Relaxed crystal structures

NiCrF6 (I4/m), relaxed in r2SCAN+U:
{"group": "I4/m", "cell": {"a": 5.251, "c": 7.621}, "sites": [["Ni", "2a", 0, 0, 0], ["Cr", "2b", 0, 0, 0.5], ["F", "4e", 0, 0, 0.2564], ["F", "8h", 0.3203, 0.2057, 0]]}

KCrF3 (P4/mmm), relaxed in r2SCAN+U:
{"group": "P4/mmm", "cell": {"a": 3.988, "c": 4.566}, "sites": [["K", "1a", 0, 0, 0], ["Cr", "1d", 0.5, 0.5, 0.5], ["F", "1c", 0.5, 0.5, 0], ["F", "2e", 0, 0.5, 0.5]]}

NiCrF6 (I4/m), relaxed in HSE06:
{"group": "I4/m", "cell": {"a": 5.294, "c": 7.626}, "sites": [["Ni", "2a", 0, 0, 0], ["Cr", "2b", 0, 0, 0.5], ["F", "4e", 0, 0, 0.2642], ["F", "8h", 0.3101, 0.2124, 0]]}
